Relaxed crystal structures

Fe2Al4O9 (P-3c1), relaxed in r2SCAN+U:
{"group": "P-3c1", "cell": {"a": 4.874, "c": 13.242}, "sites": [["Al", "4d", "1/3", "2/3", 0.0178], ["Al", "4d", "1/3", "2/3", 0.3145], ["Fe", "4c", 0, 0, 0.1443], ["O", "6f", 0.3218, 0, 0.25], ["O", "12g", 0.0276, 0.3764, 0.9185]]}
